Relaxed structures: amorphous Sb55Si15Te23S7

A learned potential made each cell by melting and quenching, and DFT then relaxed it at 0 K.

A cell of the glass, with its volume free (S7Sb54Si15Te23), relaxed in r2SCAN+rVV10:
99
Lattice="14.6542 0 0 0 14.6542 0 0 0 14.6542" pbc="T T T"
Sb 7.512 0.89 0.235
Sb 1.801 6.037 0.375
Te 4.753 3.855 0.717
Si 12.666 7.424 0.783
S 13.218 3.756 0.874
Si 14.199 9.258 0.925
Sb 10.02 12.856 1.223
Sb 3.221 1.513 1.339
Sb 8.637 8.876 1.653
Te 3.405 9.699 1.695
Sb 9.557 3.848 1.821
Si 1.387 8.153 1.846
S 13.543 10.824 2.232
Sb 6.925 2.808 2.318
Te 7.516 13.561 2.39
Sb 11.596 0.314 2.528
Sb 1.854 12.407 2.769
Te 1.555 4.405 2.851
Si 13.695 4.411 2.867
Sb 5.781 6.837 2.964
Sb 10.42 10.637 3.044
Te 12.366 6.601 3.195
S 4.235 12.826 3.228
Te 0.683 0.391 3.333
Sb 4.75 0.545 3.639
Sb 8.566 6.827 3.75
Sb 9.285 1.305 3.994
Sb 5.102 9.379 4.072
Sb 0.576 7.64 4.3
Sb 4.311 4.847 4.579
Sb 14.364 10.375 4.581
Te 12.5 13.311 4.661
Te 12.95 2.797 4.766
Sb 8.199 11.301 4.769
Sb 2.334 1.644 5.286
Sb 10.112 3.862 5.252
Te 6.832 3.779 5.678
Te 2.731 8.929 5.767
Sb 11.834 9.263 5.855
Sb 8.748 8.693 6.021
Sb 10.021 13.246 6.06
Sb 0.277 3.557 6.691
Te 5.336 11.758 6.805
Sb 3.3 6.319 6.868
Sb 5.958 7.75 6.88
Te 7.048 0.525 7.051
Te 1.77 14.369 7.355
Si 6.674 5.399 7.614
Sb 11.702 11.493 7.68
Si 9.775 3.535 7.831
S 12.62 0.392 7.867
Sb 12.944 7.418 7.866
Si 14.59 1.321 8.061
Sb 7.315 12.708 8.402
Te 3.302 3.323 8.504
Si 8.396 1.855 8.764
Te 8.849 5.672 8.826
S 11.646 3.546 8.902
Sb 14.612 9.591 8.855
Sb 9.35 10.344 8.884
Si 11.7 1.488 9.444
Si 5.454 4.469 9.362
Sb 6.297 8.534 9.612
Sb 4.571 0.817 9.697
Sb 3.909 10.234 9.655
Te 10.983 8.1 9.834
S 9.779 0.621 9.906
Sb 2.098 7.915 9.894
Si 6.563 2.516 10.112
Si 0.102 1.773 10.386
Te 1.134 12.701 10.398
Sb 0.958 4.278 10.535
Sb 4.902 6.413 11.039
Sb 12.286 12.402 10.957
Te 5.876 13.014 10.996
S 12.787 1.452 11.26
Sb 13.074 9.616 11.316
Si 1.285 0.199 11.645
Sb 9.804 11.036 11.697
Si 3.394 1.153 12.035
Te 13.217 5.356 12.126
Sb 9.83 3.754 12.256
Te 7.055 3.025 12.516
Te 2.842 3.594 12.619
Sb 4.13 10.3 12.599
Sb 6.835 9.28 12.659
Sb 8.178 13.179 12.732
Sb 2.046 8.308 12.774
Sb 0.284 10.548 13.407
Sb 6.266 6.665 13.719
Te 12.639 13.079 13.726
Sb 4.538 14.468 14
Sb 0.239 0.135 14.052
Sb 9.007 5.726 14.166
Sb 10.502 8.151 14.17
Sb 10.322 1.892 14.49
Si 13.857 5.601 14.522
Sb 2.16 12.67 14.515
Te 7.008 11.376 14.621

A cell of the glass, with its volume free (S7Sb56Si15Te23), relaxed in r2SCAN+rVV10:
101
Lattice="14.882 0 0 0 14.882 0 0 0 14.882" pbc="T T T"
Sb 10.139 8.592 0.126
Sb 1.197 13.238 0.451
Te 5.03 6.452 0.82
Sb 9.266 12.973 0.801
Sb 8.265 2.666 0.855
Sb 8.862 5.439 1.318
Si 5.702 2.642 1.355
Sb 11.873 11.905 1.363
Te 5.283 0.145 1.538
Si 0.297 2.351 1.515
Te 13.015 1.059 1.564
Si 0.162 4.678 1.849
Te 6.692 9.795 2.163
Sb 0.11 9.432 2.302
S 2.104 5.09 2.681
Sb 11.184 9.405 2.674
Sb 9.381 0.301 2.831
S 1.807 1.537 2.814
Sb 2.9 9.008 2.993
Sb 0.118 12.263 3.002
Te 13.092 5.654 3.06
Si 2.751 3.296 3.676
Te 5.27 3.437 3.723
Si 8.778 9.859 3.664
Si 9.064 5.367 3.944
Sb 6.855 14.52 3.935
Sb 2.861 11.641 4.164
S 7.213 6.432 4.263
Te 11.035 13.331 4.37
Sb 13.36 3.29 4.701
S 10.374 6.749 4.93
Te 9.172 3.039 5.046
Si 8.518 7.947 5.09
Sb 8.703 11.963 5.242
Sb 2.721 7.341 5.337
Sb 14.438 0.049 5.509
Te 3.767 14.658 5.53
Te 5.655 10.429 5.584
Te 13.508 8.557 5.75
Si 2.245 3.166 5.943
Sb 13.978 12.051 5.946
Si 1.79 0.958 6.506
Sb 0.221 4.587 6.62
Sb 11.381 3.626 6.745
Si 0.974 8.741 6.663
Si 4.543 8.568 6.776
Sb 1.731 11.232 6.831
Sb 10.433 10.241 6.997
Te 7.478 0.455 7.134
Te 4.166 3.949 7.339
S 5.906 7.034 7.405
Si 7.807 8.034 7.372
Sb 12.896 1.08 7.778
Sb 11.75 12.644 7.78
Sb 12.907 6.884 8.011
Sb 4.979 14.194 8.104
Sb 8.091 10.275 8.659
Si 1.87 1.218 8.812
Te 9.1 6.373 8.798
Sb 0.823 7.177 8.772
Te 3.723 9.511 9.035
Sb 8.96 13.842 9.012
Sb 14.721 2.937 9.053
Sb 4.314 1.912 9.399
Te 1.803 13.648 9.421
Sb 12.19 9.075 9.704
Te 10.11 1.251 10.23
Si 12.401 0.145 10.3
Sb 4.489 7.165 10.478
Sb 12.727 12.443 10.488
Sb 9.479 8.587 10.569
Te 6.745 13.308 10.73
Sb 12.335 4.94 10.867
Sb 0.657 8.859 11.101
Te 1.643 4.566 11.553
Sb 10.268 11.732 11.888
Sb 14.175 1.04 11.99
Sb 13.118 7.615 12.04
Te 6.304 8.693 11.99
Te 3.913 11.564 12.121
Sb 5.802 4.298 12.29
Te 9.921 5.542 12.316
Sb 2.003 13.87 12.296
Te 3.952 0.905 12.532
Sb 2.477 7.177 12.574
Sb 8.088 2.623 12.857
Sb 12.697 3.232 13.147
Sb 6.99 14.716 13.161
Sb 10.003 14.264 13.273
Si 0.25 4.003 13.568
Sb 7.041 6.52 13.72
Sb 12.062 10.338 13.732
Sb 3.525 9.678 14.324
Sb 13.468 14.097 14.305
S 1.198 2.276 14.468
Sb 0.741 10.498 14.512
Sb 4.12 3.987 14.604
Sb 7.622 10.776 14.562
Sb 5.042 12.23 14.64
Sb 11.352 5.911 14.788
S 0.285 5.732 14.858

A cell of the glass, with its volume free (S7Sb54Si15Te23), relaxed in r2SCAN+rVV10:
99
Lattice="14.6057 0 0 0 14.6057 0 0 0 14.6057" pbc="T T T"
Sb 11.117 2.359 0.154
Sb 6.815 3.364 0.496
Sb 4.094 8.624 0.5
Sb 1.832 10.423 0.475
Si 0.276 3.299 0.703
Sb 13.785 6.85 0.797
Sb 9.988 9.478 0.779
Sb 3.959 2.774 0.872
Sb 9.875 4.782 1.198
S 4.736 0.338 1.641
Sb 9.082 1.105 1.77
Si 13.063 2.366 1.87
Sb 3.779 6.01 1.946
Sb 1.783 0.062 2.11
Sb 7.675 7.216 2.171
Te 13.498 0.052 2.697
Sb 1.303 4.652 2.731
Te 7.737 11.986 2.71
Sb 10.34 13.269 2.651
Sb 11.886 6.122 2.813
Sb 5.64 9.311 2.829
Sb 6.546 4.624 3.149
Te 0.662 9.086 3.138
S 3.503 11.758 3.239
Si 2.088 2.254 3.627
Si 4.94 0.54 3.73
Sb 9.155 3.424 3.663
Te 12.844 3.74 4.021
Sb 11.372 9.711 4.027
Sb 3.64 7.836 4.342
S 6.948 0.788 4.448
S 4.08 2.359 4.496
Sb 9.309 7.781 4.524
Si 1.974 10.812 4.489
S 0.494 12.323 4.81
Si 3.954 13.255 4.754
Si 7.484 13.337 4.854
Sb 13.456 8.125 5.279
Sb 9.989 13.546 5.591
Sb 0.638 1.379 5.704
Si 1.846 13.664 5.792
Te 5.797 6.804 5.873
Sb 10.044 5.394 5.959
Te 1.618 5.803 6.098
S 2.873 9.928 6.114
Si 10.212 10.944 6.064
Sb 7.908 9.658 6.171
Te 5.668 12.552 6.457
Sb 4.123 4.853 7.104
Te 13.912 10.025 7.416
Te 13.033 14.329 7.546
Te 10.439 2.54 7.674
Sb 14.578 4.167 7.833
S 2.161 12.996 7.805
Sb 2.199 2.326 8.031
Si 11.536 10.6 7.977
Sb 8.116 5.721 8.136
Sb 12.19 6.62 8.211
Si 8.39 8.338 8.402
Te 6.307 2.158 8.556
Te 8.733 13.597 8.645
Sb 1.81 7.903 8.882
Si 0.471 13.765 8.885
Si 8.701 1.481 9.189
Te 6.305 9.645 9.338
Sb 4.191 6.421 9.523
Sb 10.521 4.688 9.621
Sb 10.683 8.772 9.616
Sb 11.558 12.822 9.568
Sb 14.496 6.081 10.038
Te 14.343 11.821 10.352
Sb 1.345 1.015 10.499
Te 4.185 13.986 10.469
Sb 3.118 4.068 10.744
Te 13.349 2.426 10.808
Si 5.545 3.015 10.842
Sb 2.566 9.929 10.939
Sb 7.133 12.251 10.978
Te 7.137 4.908 11.42
Sb 9.719 10.953 11.587
Sb 9.39 2.086 11.69
Sb 11.777 0.366 11.883
Sb 5.094 8.753 11.874
Sb 5.152 1.002 12.53
Sb 13.109 9.604 12.461
Te 10.358 6.521 12.727
Sb 0.101 13.448 12.833
Te 7.818 14.545 12.868
Sb 1.132 8.487 13.008
Sb 8.399 8.746 13.066
Te 2.796 12.431 13.262
Te 3.242 5.076 13.399
Te 13.742 4.721 13.536
Te 6.02 10.974 13.504
Sb 5.956 5.804 13.902
Si 11.831 8.062 14.113
Sb 1.637 1.41 14.2
Sb 10.496 12.147 14.208
Sb 13.293 11.545 14.565

A cell of the glass, with its volume free (S7Sb56Si15Te23), relaxed in r2SCAN+rVV10:
101
Lattice="14.8535 0 0 0 14.8535 0 0 0 14.8535" pbc="T T T"
Sb 6.106 6.407 0.175
Sb 3.877 0.889 0.259
Sb 3.383 5.292 0.251
Sb 10.805 8.425 0.543
Te 1.573 12.233 0.612
Sb 14.173 14.081 0.598
Sb 4.987 11.219 0.68
Sb 13.427 5.18 0.997
Te 12.079 1.698 1.055
Sb 8.171 0.459 1.34
Sb 12.055 12.295 1.57
Sb 5.189 3.012 1.738
Si 10.681 14.582 1.927
Te 10.839 5.308 2.142
Sb 2.788 9.257 2.214
Sb 14.343 9.216 2.32
Sb 2.647 14.22 2.351
Si 4.866 12.866 2.701
Si 6.349 6.473 2.765
S 7.9 7.915 2.831
Te 1.513 2.812 3.034
Si 7.035 13.726 3.088
Sb 14.588 6.515 3.278
Sb 8.59 11.631 3.254
Sb 13.588 2.566 3.469
Sb 3.832 6.77 3.494
Sb 11.675 9.523 3.494
Te 7.277 4.328 3.805
Te 14.68 12.987 4.191
Si 11.049 14.814 4.255
Sb 4.556 1.282 4.41
Sb 11.805 6.76 4.435
Si 13.343 0.192 4.657
Te 3.991 11.832 4.791
Sb 6.67 10.3 4.918
Te 7.016 0.18 5.242
Sb 8.82 8.217 5.196
Te 10.412 2.223 5.328
Sb 2.201 4.706 5.413
Te 10.177 12.742 5.438
Sb 5.113 3.76 5.734
Te 0.856 9.507 5.743
Sb 13.094 10.873 5.685
Sb 4.663 7.979 5.989
Sb 14.133 5.088 6.14
Sb 2.641 0.016 6.233
S 13.653 0.769 6.744
Sb 7.034 6.536 6.755
Si 11.719 1.461 7.349
Sb 6.982 11.911 7.272
Sb 0.12 7.5 7.604
Te 12.193 8.62 7.615
Sb 2.382 2.534 7.671
Te 3.075 6.374 7.744
Sb 9.028 10.013 8.029
Sb 4.602 14.26 8.238
Sb 1.476 11.762 8.345
Sb 4.959 10.202 8.41
Te 10.28 14.606 8.627
Sb 5.11 2.237 8.672
Te 9.794 4.419 8.732
Te 13.632 12.597 8.683
Si 11.977 3.161 8.947
Te 14.159 4.346 8.92
Sb 7.023 8.288 9.162
Si 12.597 10.416 9.42
Te 1.008 1.22 9.992
Sb 1.58 9.379 10.059
Sb 2.607 13.687 10.31
Sb 10.282 10.796 10.558
Sb 10.353 7.884 10.703
Si 10.561 0.868 10.88
S 12.182 2.247 10.882
Sb 5.418 11.693 10.858
S 7.129 4.861 11.02
Si 14.012 9.572 11.042
Si 9.031 3.882 11.095
S 2.361 4.428 11.257
S 8.675 1.783 11.429
Te 13.043 7.243 11.361
S 4.299 7.108 11.534
Sb 5.036 1.508 11.557
Si 2.557 2.336 11.697
Sb 2.896 10.942 12.105
Te 7.185 9.856 12.266
Si 5.846 3.825 12.453
Si 3.936 5.244 12.516
Sb 13.863 13.728 12.574
Te 11.035 14.16 12.793
Te 10.546 4.715 12.958
Sb 9.21 7.198 13.285
Sb 13.921 10.887 13.285
Sb 4.398 8.768 13.433
Sb 4.796 13.472 13.574
Sb 7.692 13.798 13.781
Te 1.472 1.789 13.901
Sb 11.082 10.938 13.999
Sb 7.221 3.744 14.688
Sb 2.02 7.842 14.728
Sb 13.533 7.877 14.681
Sb 7.848 11.107 14.831

A cell of the glass, with its volume free (S7Sb54Si15Te23), relaxed in r2SCAN+rVV10:
99
Lattice="14.5855 0 0 0 14.5855 0 0 0 14.5855" pbc="T T T"
Sb 7.179 5.377 0.036
Te 1.447 10.527 0.254
Te 12.069 1.026 0.569
Sb 9.609 12.767 0.619
Te 11.857 5.336 0.727
Sb 8.096 7.963 0.943
S 0.417 3.218 0.997
Te 5.54 12.879 1.069
Sb 6.718 1.672 1.507
Sb 13.712 13.311 1.647
Si 12.966 3.185 1.661
Sb 8.867 3.682 1.666
Si 0.936 6.93 1.906
Sb 11.815 11.159 1.867
Si 3.517 4.145 2.046
Si 1.249 4.672 2.339
Si 2.3 11.142 2.549
Te 4.904 6.197 2.595
Sb 2.072 0.451 2.75
S 3.775 9.557 2.654
Sb 7.701 12.212 2.827
Si 3.696 13.001 2.843
Si 2.877 7.641 3.102
Sb 9.634 8.72 3.293
Si 7.815 0.196 3.412
Sb 11.399 6.268 3.404
Sb 13.667 8.119 3.41
Sb 4.167 2.234 3.707
S 9.735 1.117 3.92
Sb 12.75 3.222 4.286
Si 0.468 4.462 4.538
Te 0.749 11.291 4.576
Sb 13.215 0.319 4.747
Te 7.353 4.29 4.732
S 4.523 12.901 4.764
Sb 5.713 10.509 4.949
Te 7.535 8.052 5.053
Si 8.429 2.098 5.321
Si 0.286 6.725 5.298
S 6.932 0.567 5.379
Si 2.492 7.478 5.423
Sb 1.348 14.068 5.42
Sb 2.371 3.193 5.779
Te 11.58 9.873 6.194
S 10.601 5.914 6.426
Sb 10.222 12.287 6.362
Sb 3.86 5.538 6.534
Sb 3.191 9.79 6.595
Si 8.874 4.78 6.712
Sb 7.362 11.868 6.993
S 9.399 2.705 7.127
Sb 12.168 0.786 7.452
Sb 9.442 8.011 7.634
Te 13.998 6.844 7.684
Sb 13.172 3.568 7.764
Te 3.761 0.654 7.891
Sb 5.639 2.785 8.221
Sb 0.408 9.515 8.324
Sb 4.396 12.572 8.546
Te 7.604 5.858 8.553
Sb 8.276 14.374 8.633
Te 4.975 8.62 8.652
Te 14.105 13.875 8.814
Sb 2.226 5.605 8.95
Sb 1.065 2.949 8.985
Sb 7.895 10.203 9.257
Sb 10.042 12.224 9.376
Sb 12.309 10.082 9.478
Sb 11.38 4.235 9.945
Sb 11.172 7.517 9.95
Sb 7.382 1.985 10.35
Te 4.493 4.349 10.31
Sb 2.214 12.543 10.515
Te 10.857 1.508 10.713
Sb 6.319 12.735 10.665
Te 1.407 8.774 10.883
Si 3.964 9.161 10.927
Sb 2.768 0.688 11.162
Sb 13.226 0.165 11.486
Sb 8.745 7.808 11.514
Sb 0.444 3.055 11.817
Te 13.201 5.198 11.847
Sb 5.576 0.618 12.064
Te 8.61 5.046 12.171
Sb 4.232 11.374 12.235
Sb 11.105 12.801 12.18
Sb 13.061 10.767 12.254
Te 5.281 7.615 12.47
Sb 2.483 5.034 12.606
Sb 8.213 11.153 13.238
Si 9.607 8.981 13.695
Sb 0.442 12.929 13.673
Sb 9.982 2.684 13.806
Sb 8.131 0.526 13.85
Te 2.599 0.131 14.045
Te 0.961 7.121 14.003
Te 4.125 3.405 14.267
Sb 12.105 9.117 14.409
Sb 5.854 9.768 14.413

A cell of the glass, with its volume free (S7Sb56Si15Te23), relaxed in r2SCAN+rVV10:
101
Lattice="14.7713 0 0 0 14.7713 0 0 0 14.7713" pbc="T T T"
Te 5.171 8.722 0.083
S 6.452 12.644 0.067
Sb 11.654 6.461 0.307
Si 7.081 14.678 0.431
Sb 0.732 8.428 0.52
Si 1.879 10.655 0.935
Sb 9.598 0.313 1.168
Te 12.299 2.366 1.196
Te 8.869 10.034 1.16
Te 1.499 2.156 1.316
S 5.662 0.971 1.684
Si 4.074 10.355 1.67
Si 4.003 14.375 1.697
Sb 11.393 8.944 1.834
Si 5.247 12.395 1.84
Sb 13.451 14.614 1.876
Sb 9.504 4.974 2.035
Sb 11.145 12.752 2.027
Sb 3.159 5.295 2.557
Te 13.969 5.4 2.769
Te 0.603 11.887 2.783
Sb 7.016 3.996 3.239
Sb 5.669 6.589 3.167
Sb 1.328 7.424 3.165
Sb 2.329 0.483 3.49
Sb 10.039 7.243 3.787
Sb 9.081 1.138 3.888
Sb 11.469 2.866 3.876
Te 6.649 12.709 3.907
Te 3.904 9.355 3.955
Sb 7.771 10.133 3.976
Sb 3.956 2.713 4.424
Si 12.434 6.492 4.475
Te 13.329 1.138 5.236
S 13.401 8.31 5.164
Sb 10.99 14.063 5.157
Sb 1.225 3.295 5.347
Sb 1.428 10.573 5.275
Te 9.905 11.192 5.454
Sb 7.964 5 5.803
Sb 2.989 12.971 5.806
Sb 5.194 5.694 5.942
Te 1.673 5.923 6.33
S 12.565 5.437 6.37
Te 4.936 1.049 6.469
Si 14.112 6.9 6.619
Te 13.636 11.573 6.72
Sb 7.593 2.375 6.993
Sb 6.375 9.983 7.137
Sb 0.867 14.154 7.399
Si 10.401 0.162 7.608
Sb 4.333 8.015 7.572
Te 10.547 2.657 7.768
Sb 1.968 2.109 7.874
Sb 4.746 12.257 7.966
S 11.136 9.027 8.118
Si 13.101 9.896 8.52
Sb 9.196 11.394 8.649
Te 8.211 14.108 8.599
Sb 8.241 6.894 8.687
S 12.08 14.165 8.742
Sb 14.181 3.215 8.817
Te 14.722 7.988 8.778
Sb 3.996 4.641 9
Sb 2.728 10.747 9.282
Sb 6.269 2.898 9.481
S 11.626 5.981 9.736
Sb 6.212 8.646 9.719
Si 10.461 7.779 9.751
Sb 4.096 0.097 9.885
Si 11.218 12.595 9.944
Sb 1.627 13.329 10.077
Sb 14.168 0.96 10.633
Te 1.016 4.738 10.624
Sb 13.407 11.346 10.635
Sb 7.846 4.928 10.755
Sb 10.125 3.075 11.354
Sb 4.969 6.018 11.429
Te 5.619 13.143 11.503
Te 8.468 10.531 11.64
Te 2.662 7.825 11.686
Si 11.314 5.36 11.774
Sb 4.181 10.646 11.787
Si 10.249 8.762 11.879
Sb 10.041 13.659 12.038
Sb 3.428 1.691 12.382
Sb 12.059 0.946 12.614
Sb 0.716 2.684 12.56
Sb 12.547 9.623 12.817
Te 7.108 1.156 12.966
Te 13.533 5.774 12.961
Si 9.95 6.774 13.12
Te 1.736 11.586 13.301
Sb 4.883 3.978 13.522
Sb 13.906 13.774 13.858
Sb 9.046 2.989 14.049
Sb 11.559 12.1 13.962
Si 2.932 7.624 14.191
Sb 7.889 5.692 14.382
Sb 2.337 14.756 14.442
Sb 2.493 5.126 14.566
